Relaxed structures: P42/mnm RuO2(110) on P42/mnm TiO2(110)

1 cell of RuO2(110) on 1 of TiO2(110), with [001] along [001]; the film is strained by +2.7% and −4.9% in the plane and +2.1% along its normal. The learned potential PET-MAD placed the film on the substrate, for up to three pairs of terminations. DFT then relaxed up to 6 Å on each side of the interface, with the rest of the substrate held and the rest of the film rigid, and the same atoms of each slab alone.

The interface (40 O, 8 Ru and 12 Ti atoms), relaxed in r2SCAN+rVV10:
60
Lattice="2.9574 0 0 0 6.4877 0 0 0 44.8" pbc="T T F"
O 0.01 6.484 6.58
Ti 1.497 0.003 7.642
O 1.484 2.026 7.708
O 1.485 4.46 7.714
Ti 0.004 3.245 8.036
O 0 0.003 9.119
O 0 3.242 9.833
Ti 0.012 6.487 10.971
O 1.478 1.298 11.08
O 1.478 5.187 11.079
Ti 1.478 3.243 11.191
O 0 3.244 12.367
O 0 0 13.071
Ti 1.479 0 14.341
O 1.479 1.974 14.341
Ti 0 3.244 14.341
O 1.479 4.514 14.341
O 0 0 15.611
O 0 3.244 16.315
Ti 0 0 17.585
O 1.479 1.27 17.585
Ti 1.479 3.244 17.585
O 1.479 5.218 17.585
O 0 3.244 18.855
O 0 0 19.559
O 1.478 1.974 20.831
Ti 2.912 3.243 20.829
O 1.478 4.514 20.83
Ti 1.437 6.487 20.827
O 0 0 22.094
O 2.957 3.245 22.803
O 1.477 1.271 24.088
Ti 1.434 3.242 24.071
O 1.476 5.219 24.088
Ti 2.923 6.487 24.067
O 0.003 3.244 25.344
O 0 0.004 26.032
Ru 1.478 0.003 27.321
O 1.48 1.946 27.319
Ru 2.957 3.247 27.337
O 1.48 4.547 27.322
O 2.956 0.003 28.61
O 2.957 3.245 29.252
Ru 2.956 0.002 30.521
O 1.477 1.303 30.532
Ru 1.478 3.246 30.536
O 1.477 5.188 30.533
O 2.957 3.248 31.82
O 2.957 0 32.469
Ru 1.478 0.001 33.735
O 1.48 1.955 33.757
Ru 0.001 3.247 33.782
O 1.48 4.535 33.759
O 2.956 0.005 35.011
O 0.002 3.239 35.732
Ru 0.001 0 36.874
O 1.48 1.27 37.045
O 1.478 5.216 37.039
Ru 1.477 3.243 37.062
O 2.953 3.248 38.215

The slab of P42/mnm TiO2(110) alone (24 O and 12 Ti atoms), relaxed in r2SCAN+rVV10:
36
Lattice="2.9574 0 0 0 6.4877 0 0 0 32" pbc="T T F"
O 0.01 6.484 6.62
Ti 1.497 0.003 7.682
O 1.484 2.026 7.748
O 1.485 4.46 7.754
Ti 0.004 3.245 8.076
O 0 0.003 9.159
O 0 3.242 9.873
Ti 0.012 6.487 11.011
O 1.478 1.298 11.12
O 1.478 5.187 11.12
Ti 1.478 3.243 11.231
O 0 3.244 12.407
O 0 0 13.111
Ti 1.479 0 14.381
O 1.479 1.974 14.381
Ti 0 3.244 14.381
O 1.479 4.514 14.381
O 0 0 15.651
O 0 3.244 16.355
Ti 0 0 17.625
O 1.479 1.27 17.625
Ti 1.479 3.244 17.625
O 1.479 5.218 17.625
O 0 3.244 18.895
O 0 0 19.599
Ti 1.48 0.078 20.781
O 1.478 1.951 20.87
O 1.478 4.544 20.879
Ti 0 3.308 20.984
O 2.957 0.005 22.14
O 2.957 3.244 22.835
Ti 2.957 6.486 23.942
O 1.477 1.215 24.26
Ti 1.476 3.241 24.315
O 1.477 5.27 24.259
O 2.956 3.242 25.378

The strained slab of P42/mnm RuO2(110) alone (16 O and 8 Ru atoms), relaxed in r2SCAN+rVV10:
24
Lattice="2.9574 0 0 0 6.4877 0 0 0 25.6" pbc="T T F"
O 0.008 0.007 6.716
Ru 1.487 0.005 7.866
O 1.486 1.981 7.928
O 1.486 4.518 7.928
Ru 0.008 3.249 8.099
O 0.008 0.007 9.231
O 0.008 3.249 9.945
Ru 0.008 0.006 11.151
O 1.487 1.302 11.185
Ru 1.486 3.25 11.225
O 1.487 5.197 11.184
O 0.008 3.251 12.478
O 0.008 0.003 13.127
Ru 1.486 0.004 14.392
O 1.489 1.959 14.414
Ru 0.01 3.25 14.439
O 1.488 4.538 14.417
O 0.007 0.008 15.669
O 0.011 3.242 16.39
Ru 0.009 0.003 17.532
O 1.488 1.273 17.703
Ru 1.485 3.246 17.719
O 1.487 5.22 17.696
O 0.004 3.251 18.872
